Relaxed structures from a DFT study of interstitial C near the interface of SiO2 on 4H-SiC(1-100)

They can include metastable forms and reference structures, such as a clean host or a free molecule. Learned potentials proposed many of the starting structures, and made any amorphous part.

A periodic cell (C81H4O69Si112, charge -1, net moment 1 μB), relaxed in r2SCAN:
266
Lattice="12.3112 0 0 0 10.0772 0 -0.1149 0.7693 25.09" pbc="T T T"
Si 7.64 5.179 0.189
Si 4.548 5.281 0.157
C 7.777 7.082 0.21
C 1.511 7.19 0.241
C 4.623 7.196 0.154
H 3.065 10.034 0.165
Si 10.771 5.152 0.343
Si 1.5 5.3 0.308
C 10.76 7.043 0.372
C 6.094 4.581 1.044
Si 6.12 2.697 1.131
Si 3.051 2.788 1.103
C 9.174 4.548 1.117
Si 3.08 7.767 1.131
Si 6.182 7.778 1.057
Si 0.008 2.658 1.153
Si 9.206 2.704 1.22
C 0.011 4.543 1.164
C 3.06 4.681 1.167
Si 9.234 7.766 1.201
Si 12.301 7.767 1.183
C 3.07 9.636 1.189
C 12.257 9.646 1.185
C 6.19 9.661 1.153
C 9.215 9.66 1.173
Si 1.526 0.201 2.033
Si 4.618 0.209 2.02
C 1.556 2.092 2.015
C 4.574 2.107 1.993
Si 7.687 0.195 2.088
Si 10.747 0.193 2.092
C 7.656 2.091 2.061
C 10.766 2.087 2.062
C 6.176 7.12 2.848
Si 0.001 5.205 2.942
Si 6.136 5.22 2.871
Si 9.206 5.216 2.911
Si 3.079 5.253 2.935
C 0.003 7.106 2.936
C 3.087 7.141 2.908
C 9.232 7.112 2.944
Si 1.548 2.709 3.805
Si 4.6 2.713 3.794
Si 7.677 2.709 3.827
Si 10.769 2.706 3.828
C 1.549 4.598 3.819
C 4.615 4.604 3.797
C 7.67 4.597 3.792
C 10.755 4.593 3.803
Si 7.69 7.738 3.812
Si 10.774 7.735 3.833
Si 1.548 7.75 3.813
Si 4.635 7.755 3.782
C 1.534 9.639 3.808
C 4.625 9.644 3.797
C 7.694 9.627 3.84
C 10.763 9.624 3.844
Si 0.002 0.188 4.711
Si 3.08 0.187 4.697
Si 6.152 0.189 4.712
Si 9.23 0.184 4.731
C 0.005 2.083 4.689
C 3.077 2.083 4.694
C 6.139 2.084 4.689
C 9.227 2.081 4.707
Si 1.55 5.226 5.596
Si 4.627 5.228 5.583
Si 7.688 5.225 5.586
Si 10.768 5.224 5.589
C 1.557 7.122 5.582
C 4.636 7.125 5.564
C 7.695 7.118 5.582
C 10.776 7.116 5.598
Si 0.003 2.707 6.468
Si 3.081 2.707 6.475
Si 6.158 2.707 6.469
Si 9.238 2.705 6.489
C 0.006 4.593 6.452
C 3.093 4.597 6.486
C 6.152 4.594 6.467
C 9.231 4.593 6.468
Si 0.015 7.742 6.472
Si 3.098 7.742 6.474
Si 6.167 7.744 6.481
Si 9.233 7.74 6.488
C 0.007 9.631 6.477
C 3.084 9.632 6.473
C 6.161 9.632 6.481
C 9.24 9.63 6.494
C 1.534 2.079 7.348
C 4.624 2.08 7.342
C 7.694 2.081 7.358
C 10.789 2.083 7.365
Si 1.542 10.262 7.368
Si 4.623 10.261 7.366
Si 7.702 10.263 7.38
Si 10.785 10.268 7.378
Si 0.003 5.218 8.234
C 0.025 7.114 8.228
Si 3.102 5.221 8.284
Si 6.169 5.218 8.258
Si 9.244 5.215 8.266
C 3.108 7.117 8.254
C 6.177 7.113 8.25
C 9.238 7.116 8.255
Si 1.527 2.696 9.126
Si 4.639 2.707 9.11
Si 7.712 2.715 9.143
C 1.534 4.584 9.123
C 7.688 4.602 9.125
C 10.805 4.595 9.121
Si 1.555 7.739 9.127
Si 10.796 7.74 9.113
C 1.541 9.627 9.144
C 4.633 9.618 9.135
C 7.708 9.624 9.148
C 10.797 9.63 9.142
Si 10.79 2.711 9.16
C 4.65 4.595 9.187
Si 4.656 7.73 9.151
Si 7.704 7.736 9.174
C 3.09 2.046 9.931
C 6.155 2.084 10.002
C 9.249 2.053 9.996
Si 3.092 10.226 10.021
Si 6.169 10.275 10.016
Si 9.256 10.265 10.032
C 0.026 2.091 10.09
Si 0.007 10.267 10.065
Si 1.509 5.227 10.892
Si 7.765 5.199 10.948
Si 10.733 5.209 10.944
C 1.561 7.12 10.893
C 4.688 7.114 10.94
C 10.804 7.125 10.853
Si 4.696 5.219 11.021
C 7.708 7.127 10.981
Si 3.068 2.697 11.636
C 9.252 4.549 11.678
C 3.05 4.586 11.74
Si 0.003 7.745 11.748
Si 9.307 7.759 11.74
Si 6.13 2.695 11.78
Si 9.272 2.764 11.764
Si 3.125 7.688 11.778
C 3.101 9.563 11.813
C 9.261 9.642 11.824
C 6.174 9.69 11.785
Si 0.015 2.747 11.915
C -0.021 4.637 11.875
C 6.264 4.569 11.942
Si 6.176 7.813 11.857
C 0 9.607 11.854
C 4.548 2.106 12.639
C 7.702 2.126 12.64
C 1.638 2.018 12.658
C 10.773 2.07 12.685
Si 1.569 10.193 12.686
Si 4.619 10.291 12.673
Si 7.717 10.305 12.686
Si 10.778 10.283 12.757
O 3.21 6.916 13.241
O -0.016 7.102 13.255
O 9.596 7.178 13.264
Si 2.901 5.324 13.445
O 6.127 7.549 13.52
Si 0.011 5.499 13.559
H 10.684 2.459 13.708
Si 7.12 4.514 13.707
O 7.64 2.941 13.86
O 2.128 2.417 13.997
C 8.618 6.846 14.141
H 4.638 9.839 14.083
Si 3.752 2.769 14.174
O 1.47 5.198 14.175
O 8.332 5.527 14.176
O 1.633 9.643 14.217
O 7.677 9.612 14.174
O 10.749 9.843 14.342
O 3.837 4.392 14.364
Si 7.324 8.065 14.552
O 11.299 5.121 14.764
O 6.146 4.646 14.979
O 4.267 2.139 15.556
Si 1.576 8.954 15.672
O 2.58 7.672 15.813
Si 10.985 9.423 15.884
O 0.035 8.527 15.987
O 7.136 8.055 16.165
Si 11.208 4.715 16.324
O 10.871 3.128 16.435
Si 5.895 5.063 16.492
O 4.904 6.358 16.477
O 9.673 8.716 16.513
O 11.281 0.619 16.832
O 2.088 10.069 16.755
Si 3.82 7.477 16.856
Si 4.072 2.83 17.008
O 2.789 3.816 17.028
O 0.315 4.94 17.123
O 10.016 5.508 17.069
O 4.429 8.996 17.092
O 7.324 5.307 17.156
O 5.3 3.81 17.345
Si 8.267 8.441 17.287
Si 11.528 2.055 17.452
O 0.775 2.42 17.695
Si 3.392 10.114 17.724
Si 1.39 3.921 17.801
O 3.955 1.535 17.976
Si 8.669 5.582 17.964
O 7.66 9.755 18.059
O 3.166 7.051 18.285
O 8.513 7.185 18.332
O 10.902 2.203 18.934
O 8.758 4.421 19.125
O 3.017 9.556 19.203
O 1.715 4.341 19.333
Si 3.279 8.001 19.592
O 9.545 9.82 19.641
Si 7.974 10.271 19.578
O 7.846 1.843 19.852
O 4.795 7.85 20.132
Si 8.508 3.319 20.323
O 11.691 8.206 20.367
Si 11.217 2.219 20.525
O 2.086 7.564 20.566
O 6.989 9.375 20.56
Si 10.649 9.416 20.748
Si 1.162 4.362 20.851
O 11.486 0.701 21.036
O 0.163 3.103 21.009
O 9.868 2.895 21.108
O 0.33 5.751 21.065
Si 0.58 7.354 21.103
Si 6.082 8.102 21.076
O 6.915 6.712 21.219
O 7.732 4.227 21.451
O 2.412 4.176 21.911
O 9.668 9.015 21.959
Si 7.776 5.695 22.159
O 9.225 6.462 22.335
O 5.464 8.313 22.545
O 0.587 7.905 22.609
Si 9.368 7.919 23.071
O 2.934 8.974 23.118
Si 2.745 4.524 23.463
Si 4.47 8.934 23.627
O 4.101 5.431 23.729
O 7.3 5.511 23.709
Si 1.407 8.799 23.655
O 0.78 10.317 23.678
O 4.981 10.496 23.731
O 7.663 0.907 23.851
O 10.509 0.884 23.884
O 1.466 5.441 23.892
O 7.991 8.26 23.905
H 10.712 5.514 24.019
O 10.645 8.145 24.047
O 2.87 3.275 24.539
Si 11.998 1.049 24.561
Si 6.188 1.12 24.551
Si 9.085 1.213 24.598
O 5.977 2.731 24.738
O -0.075 2.668 24.757
O 9.094 2.836 24.806

A periodic cell (C81H4O69Si112, charge -2), relaxed in r2SCAN:
266
Lattice="12.3112 0 0 0 10.0772 0 -0.1149 0.7693 25.09" pbc="T T T"
Si 7.637 5.179 0.189
Si 4.544 5.277 0.155
C 7.774 7.079 0.208
C 1.508 7.189 0.237
C 4.621 7.193 0.151
H 3.061 10.031 0.162
Si 10.765 5.147 0.34
Si 1.495 5.299 0.31
C 10.757 7.039 0.369
C 6.089 4.577 1.038
Si 6.114 2.694 1.13
Si 3.046 2.786 1.104
C 9.169 4.545 1.113
Si 3.078 7.765 1.13
Si 6.181 7.774 1.056
C 6.187 9.657 1.15
Si 0.001 2.656 1.152
Si 9.202 2.702 1.222
C 0.006 4.54 1.16
C 3.055 4.678 1.162
Si 9.231 7.761 1.2
Si 12.298 7.764 1.181
C 3.066 9.633 1.186
C 12.253 9.643 1.182
C 9.211 9.657 1.171
Si 1.522 0.199 2.033
Si 4.614 0.207 2.019
C 1.55 2.09 2.013
C 4.569 2.105 1.99
Si 7.683 0.193 2.088
Si 10.744 0.191 2.092
C 7.649 2.089 2.06
C 10.761 2.084 2.06
C 6.174 7.118 2.843
Si -0.001 5.204 2.94
Si 6.137 5.22 2.866
Si 9.2 5.213 2.907
Si 3.075 5.25 2.931
C 0.001 7.104 2.931
C 3.086 7.138 2.904
C 9.232 7.11 2.941
Si 1.543 2.709 3.807
Si 4.595 2.712 3.794
Si 7.673 2.709 3.829
Si 10.763 2.705 3.828
C 1.546 4.596 3.814
C 4.613 4.602 3.792
C 7.666 4.595 3.789
C 10.752 4.592 3.799
Si 1.548 7.749 3.811
Si 7.688 7.736 3.811
Si 10.773 7.734 3.833
Si 4.634 7.754 3.781
C 1.532 9.637 3.804
C 4.624 9.643 3.793
C 7.692 9.624 3.837
C 10.762 9.623 3.841
Si -0.001 0.186 4.708
Si 3.079 0.185 4.694
Si 6.15 0.187 4.71
Si 9.228 0.182 4.73
C -0.001 2.081 4.686
C 3.071 2.081 4.691
C 6.132 2.081 4.687
C 9.221 2.078 4.705
Si 1.549 5.221 5.593
Si 4.627 5.226 5.583
Si 7.687 5.219 5.584
Si 10.769 5.222 5.588
C 1.557 7.118 5.577
C 4.637 7.123 5.559
C 7.694 7.114 5.578
C 10.776 7.114 5.594
C 0.007 4.591 6.448
Si 0.001 2.706 6.465
Si 3.077 2.706 6.473
Si 6.156 2.706 6.467
Si 9.234 2.705 6.488
C 3.092 4.595 6.481
C 6.153 4.592 6.464
C 9.233 4.592 6.466
Si 0.015 7.741 6.467
Si 3.099 7.74 6.47
Si 6.167 7.741 6.481
Si 9.232 7.738 6.486
C 0.007 9.63 6.473
C 3.084 9.63 6.468
C 6.16 9.63 6.478
C 9.239 9.628 6.49
C 1.531 2.077 7.346
C 4.62 2.079 7.339
C 7.691 2.079 7.356
C 10.787 2.082 7.361
Si 1.542 10.262 7.367
Si 4.622 10.26 7.366
Si 7.702 10.261 7.38
Si 10.783 10.267 7.377
Si 0.002 5.218 8.229
C 0.026 7.113 8.221
C 3.11 7.117 8.248
C 6.179 7.111 8.248
Si 3.105 5.222 8.278
Si 6.169 5.217 8.255
Si 9.245 5.215 8.264
C 9.238 7.116 8.252
Si 1.526 2.695 9.124
Si 4.64 2.708 9.109
Si 7.711 2.714 9.142
C 1.535 4.584 9.118
C 7.689 4.601 9.123
C 10.806 4.594 9.117
Si 1.557 7.738 9.122
Si 10.799 7.74 9.111
C 1.544 9.626 9.14
C 4.635 9.616 9.133
C 7.71 9.621 9.145
C 10.798 9.63 9.139
Si 10.787 2.711 9.158
C 4.649 4.594 9.181
Si 4.659 7.727 9.153
Si 7.706 7.733 9.178
C 3.089 2.045 9.928
C 9.248 2.049 9.991
C 6.154 2.081 9.998
Si 3.094 10.224 10.018
Si 6.172 10.272 10.016
Si 9.257 10.261 10.031
C 0.025 2.09 10.087
Si 0.008 10.266 10.062
C 10.809 7.125 10.846
Si 1.51 5.227 10.888
Si 10.733 5.209 10.943
C 1.565 7.12 10.886
C 4.69 7.112 10.94
Si 4.699 5.214 11.018
Si 7.766 5.2 10.952
C 7.709 7.125 10.982
Si 3.07 2.697 11.633
C 9.257 4.544 11.674
C 3.049 4.585 11.738
Si 0.006 7.744 11.74
Si 9.309 7.75 11.748
Si 6.129 2.701 11.777
Si 9.272 2.762 11.758
Si 3.128 7.685 11.774
C 0.002 9.608 11.849
C 3.103 9.561 11.812
C 9.261 9.64 11.823
C 6.177 9.691 11.783
Si 0.014 2.746 11.913
C -0.02 4.637 11.873
C 6.26 4.569 11.936
Si 6.181 7.811 11.87
C 4.547 2.105 12.636
C 7.702 2.131 12.633
C 1.638 2.016 12.655
C 10.773 2.066 12.682
Si 1.57 10.192 12.68
Si 4.623 10.289 12.67
Si 7.719 10.309 12.687
Si 10.776 10.278 12.753
O 3.201 6.914 13.239
O 9.644 7.159 13.245
O 0.017 7.108 13.25
Si 2.897 5.321 13.44
O 6.113 7.56 13.528
Si 0.012 5.506 13.553
H 10.679 2.458 13.704
Si 7.141 4.532 13.701
O 7.652 2.95 13.851
O 2.129 2.411 13.995
H 4.638 9.841 14.081
Si 3.753 2.768 14.168
O 1.468 5.188 14.174
O 8.318 5.558 14.179
C 8.679 6.884 14.19
O 1.632 9.644 14.215
O 7.678 9.636 14.18
O 10.751 9.838 14.34
O 3.83 4.39 14.366
Si 7.368 8.062 14.528
O 11.304 5.135 14.765
O 6.142 4.623 14.967
O 4.264 2.139 15.554
Si 1.575 8.951 15.665
O 2.584 7.673 15.811
Si 10.989 9.426 15.882
O 0.036 8.52 15.987
O 7.123 8.081 16.149
Si 11.218 4.732 16.321
O 10.889 3.142 16.43
Si 5.904 5.058 16.473
O 4.909 6.352 16.478
O 9.681 8.773 16.563
O 11.331 0.634 16.803
Si 3.829 7.477 16.847
O 2.088 10.067 16.752
Si 4.08 2.833 17.003
O 2.803 3.827 17.034
O 0.33 4.955 17.118
O 7.336 5.301 17.133
O 10.04 5.51 17.099
O 4.431 8.998 17.091
O 5.311 3.809 17.342
Si 8.253 8.449 17.268
Si 11.546 2.064 17.44
O 0.787 2.438 17.707
Si 3.393 10.116 17.716
Si 1.401 3.938 17.8
O 3.957 1.537 17.972
Si 8.669 5.592 17.951
O 7.639 9.754 18.064
O 3.169 7.053 18.277
O 8.499 7.191 18.319
O 10.902 2.195 18.918
O 8.742 4.43 19.12
O 3.018 9.56 19.198
O 1.724 4.361 19.334
Si 3.277 8.004 19.582
O 9.535 9.829 19.643
Si 7.963 10.273 19.574
O 7.835 1.847 19.849
O 4.791 7.853 20.131
Si 8.499 3.325 20.312
O 11.687 8.213 20.361
Si 11.213 2.222 20.508
O 2.081 7.569 20.554
O 6.983 9.38 20.568
Si 10.643 9.421 20.744
Si 1.159 4.369 20.846
O 11.482 0.706 21.029
O 0.158 3.109 20.989
O 9.865 2.9 21.089
O 0.325 5.757 21.062
Si 0.576 7.36 21.097
Si 6.078 8.102 21.076
O 6.909 6.712 21.214
O 7.727 4.226 21.449
O 2.402 4.176 21.911
O 9.669 9.014 21.957
Si 7.77 5.696 22.156
O 9.22 6.462 22.327
O 5.458 8.308 22.544
O 0.587 7.91 22.602
Si 9.364 7.917 23.069
O 2.932 8.975 23.115
Si 2.735 4.526 23.464
Si 4.467 8.931 23.628
O 4.092 5.432 23.722
O 7.292 5.512 23.704
Si 1.405 8.8 23.655
O 0.776 10.317 23.674
O 4.98 10.493 23.726
O 7.66 0.906 23.848
O 10.505 0.882 23.881
O 1.457 5.441 23.89
O 7.987 8.261 23.898
H 10.704 5.516 24.013
O 10.643 8.14 24.043
O 2.862 3.274 24.535
Si 11.992 1.046 24.562
Si 6.185 1.116 24.551
Si 9.081 1.21 24.599
O 5.972 2.727 24.735
O -0.08 2.665 24.755
O 9.088 2.832 24.806

A periodic cell (C81H4O69Si112, charge +1, net moment 1 μB), relaxed in r2SCAN:
266
Lattice="12.3112 0 0 0 10.0772 0 -0.1149 0.7693 25.09" pbc="T T T"
Si 7.633 5.175 0.195
Si 4.541 5.277 0.169
C 7.771 7.077 0.213
C 1.5 7.179 0.24
C 4.612 7.19 0.165
H 3.048 10.024 0.17
Si 10.763 5.143 0.346
Si 1.492 5.289 0.306
C 10.754 7.034 0.38
Si 6.109 2.691 1.133
Si 3.041 2.78 1.111
C 9.165 4.541 1.127
C 6.086 4.575 1.056
Si 3.066 7.759 1.127
Si 6.172 7.773 1.052
Si -0.002 2.649 1.152
Si 9.197 2.697 1.221
C 0.003 4.533 1.17
C 3.048 4.672 1.179
Si 9.226 7.76 1.199
Si 12.295 7.758 1.182
C 3.056 9.627 1.195
C 12.247 9.636 1.189
C 6.178 9.655 1.156
C 9.205 9.654 1.176
Si 1.512 0.192 2.033
Si 4.605 0.202 2.014
C 1.543 2.084 2.025
C 4.564 2.099 2.002
Si 7.676 0.189 2.081
Si 10.736 0.185 2.087
C 7.646 2.084 2.066
C 10.756 2.079 2.067
Si -0.012 5.196 2.94
Si 3.062 5.245 2.939
Si 6.123 5.214 2.87
Si 9.195 5.209 2.908
C -0.008 7.097 2.942
C 3.069 7.133 2.913
C 6.161 7.113 2.851
C 9.221 7.105 2.948
Si 1.53 2.7 3.807
Si 4.585 2.704 3.793
Si 7.665 2.701 3.822
Si 10.757 2.698 3.826
C 1.529 4.588 3.836
C 4.6 4.594 3.806
C 7.658 4.589 3.798
C 10.743 4.585 3.81
Si 1.533 7.741 3.811
Si 4.616 7.747 3.772
Si 7.676 7.732 3.8
Si 10.763 7.728 3.824
C 1.517 9.629 3.816
C 4.609 9.636 3.801
C 7.681 9.62 3.841
C 10.75 9.616 3.848
Si -0.015 0.178 4.709
Si 3.063 0.177 4.692
Si 6.137 0.181 4.7
Si 9.217 0.177 4.721
C -0.013 2.074 4.704
C 3.059 2.073 4.701
C 6.127 2.075 4.693
C 9.214 2.074 4.714
Si 1.526 5.217 5.602
Si 4.603 5.219 5.578
Si 7.672 5.219 5.573
Si 10.753 5.217 5.581
C 1.536 7.11 5.593
C 4.61 7.115 5.563
C 7.678 7.111 5.579
C 10.763 7.108 5.599
Si -0.017 2.692 6.472
Si 3.059 2.693 6.47
Si 6.138 2.693 6.458
Si 9.223 2.696 6.483
C -0.026 4.581 6.483
C 3.069 4.585 6.497
C 6.139 4.58 6.469
C 9.217 4.585 6.472
Si -0.004 7.732 6.469
Si 3.076 7.732 6.472
Si 6.141 7.737 6.453
Si 9.219 7.737 6.463
C -0.013 9.62 6.489
C 3.063 9.62 6.479
C 6.143 9.625 6.479
C 9.224 9.625 6.495
C 4.605 2.067 7.337
C 1.511 2.066 7.362
C 7.681 2.076 7.361
C 10.766 2.076 7.389
Si 1.522 10.248 7.369
Si 4.603 10.248 7.356
Si 7.685 10.26 7.359
Si 10.765 10.258 7.376
Si -0.021 5.208 8.25
Si 6.134 5.211 8.229
Si 9.222 5.223 8.234
C 0.001 7.098 8.244
C 6.145 7.101 8.223
C 9.221 7.113 8.244
Si 3.07 5.209 8.279
C 3.082 7.102 8.269
Si 1.503 2.676 9.129
Si 4.61 2.687 9.09
Si 7.686 2.68 9.134
C 7.691 4.58 9.121
Si 1.535 7.725 9.141
Si 4.635 7.719 9.144
Si 10.777 7.742 9.095
Si 7.666 7.754 9.095
C 4.61 9.602 9.134
C 7.686 9.624 9.136
Si 10.769 2.676 9.177
C 1.5 4.568 9.151
C 4.627 4.579 9.179
C 10.736 4.575 9.181
C 1.518 9.611 9.158
C 10.776 9.619 9.158
C 3.068 2.031 9.927
C 9.222 2.021 10.021
C 6.131 2.057 9.978
Si 3.071 10.21 10.021
Si 9.23 10.214 10.038
Si 6.142 10.251 10.002
C -0.002 2.074 10.115
Si -0.009 10.246 10.079
Si 7.583 5.307 10.798
Si 1.492 5.212 10.913
Si 10.803 5.277 10.899
C 1.544 7.097 10.928
C 4.681 7.099 10.947
C 10.796 7.13 10.856
C 7.645 7.161 10.87
Si 4.652 5.206 10.989
Si 3.051 2.677 11.626
O 9.128 5.031 11.628
Si 6.103 2.649 11.734
Si 9.249 7.729 11.703
Si 9.272 2.485 11.821
C 3.036 4.567 11.758
Si 0 7.739 11.774
Si 3.123 7.68 11.792
Si 6.177 7.819 11.847
C 3.084 9.552 11.819
C 6.149 9.676 11.783
Si -0.007 2.703 11.938
C 6.269 4.529 11.87
C 12.21 4.612 11.934
C -0.004 9.586 11.873
C 9.233 9.594 11.871
C 4.539 2.089 12.611
C 1.628 2.021 12.663
C 7.639 2.071 12.658
Si 1.566 10.186 12.714
Si 4.599 10.275 12.674
Si 7.665 10.267 12.712
C 10.789 1.973 12.765
Si 10.786 10.184 12.818
C 8.77 5.376 13.046
C 9.037 6.679 13.261
O 3.272 6.912 13.251
O 12.183 7.082 13.275
Si 2.967 5.321 13.465
O 6.371 7.522 13.494
Si 7.195 4.464 13.567
Si 0.032 5.495 13.626
H 10.692 2.379 13.781
O 7.464 2.859 13.885
O 2.134 2.484 13.969
Si 3.772 2.765 14.148
H 4.636 9.82 14.081
O 1.522 5.224 14.171
O 1.632 9.65 14.241
O 7.631 9.684 14.237
O 3.98 4.395 14.337
O 10.736 9.679 14.367
O 8.763 7.204 14.457
Si 7.4 8.129 14.637
O 11.341 5.117 14.831
O 6.571 5.072 14.89
O 4.243 2.083 15.505
Si 1.634 8.97 15.714
O 2.648 7.695 15.805
Si 11.043 9.395 15.944
O 0.101 8.513 16.038
O 7.229 8.063 16.228
Si 11.269 4.738 16.414
Si 6.039 5.164 16.422
O 4.972 6.39 16.412
O 10.914 3.16 16.498
O 9.743 8.747 16.637
O 11.381 0.666 16.745
Si 3.896 7.507 16.847
O 2.171 10.095 16.762
Si 4.155 2.839 16.942
O 2.893 3.847 17.036
O 5.439 3.797 17.043
O 0.402 4.961 17.149
O 10.073 5.548 17.126
O 4.514 9.024 17.056
O 7.375 5.349 17.26
Si 8.331 8.462 17.395
Si 11.612 2.061 17.466
O 0.861 2.438 17.665
Si 3.495 10.145 17.718
Si 1.486 3.93 17.815
O 4.08 1.567 17.94
Si 8.738 5.605 18.053
O 7.672 9.766 18.119
O 3.257 7.077 18.272
O 8.578 7.205 18.426
O 10.997 2.145 18.947
O 8.839 4.42 19.174
O 3.123 9.587 19.19
O 1.807 4.325 19.345
Si 3.337 8.025 19.592
Si 8.001 10.285 19.64
O 9.575 9.838 19.666
O 7.876 1.854 19.893
O 4.838 7.854 20.155
Si 8.562 3.313 20.367
O 11.708 8.194 20.35
Si 11.281 2.192 20.546
O 2.106 7.606 20.523
O 7.024 9.381 20.618
Si 10.683 9.405 20.764
Si 1.218 4.354 20.853
O 0.223 3.091 21.003
O 0.389 5.746 21.033
O 11.536 0.677 21.069
O 9.931 2.872 21.118
Si 0.611 7.354 21.077
Si 6.116 8.099 21.114
O 6.946 6.706 21.238
O 7.778 4.216 21.482
O 2.453 4.168 21.921
O 9.694 8.998 21.965
Si 7.8 5.687 22.181
O 9.249 6.447 22.366
O 0.603 7.889 22.59
O 5.483 8.293 22.578
Si 9.388 7.911 23.082
O 2.934 8.96 23.119
Si 2.756 4.512 23.475
Si 1.404 8.787 23.647
Si 4.466 8.924 23.632
O 4.106 5.421 23.749
O 7.301 5.501 23.723
O 0.775 10.303 23.682
O 4.968 10.489 23.736
O 7.652 0.901 23.853
O 10.501 0.875 23.887
O 1.468 5.42 23.897
O 8.009 8.256 23.916
H 10.706 5.496 24.026
O 10.666 8.14 24.059
Si 6.176 1.116 24.547
Si 11.991 1.038 24.558
Si 9.076 1.207 24.594
O 2.87 3.262 24.553
O 5.966 2.726 24.744
O -0.082 2.656 24.763
O 9.085 2.829 24.81
